Relaxed crystal structures

Mg2Ni20B7 (Fm-3m), relaxed in PBEsol:
{"group": "Fm-3m", "cell": {"a": 10.359}, "sites": [["B", "4a", 0, 0, 0], ["Ni", "32f", 0.3844, 0.3844, 0.3844], ["Ni", "48h", 0, 0.1655, 0.1655], ["Mg", "8c", 0.25, 0.25, 0.25], ["B", "24e", 0.2764, 0, 0]]}
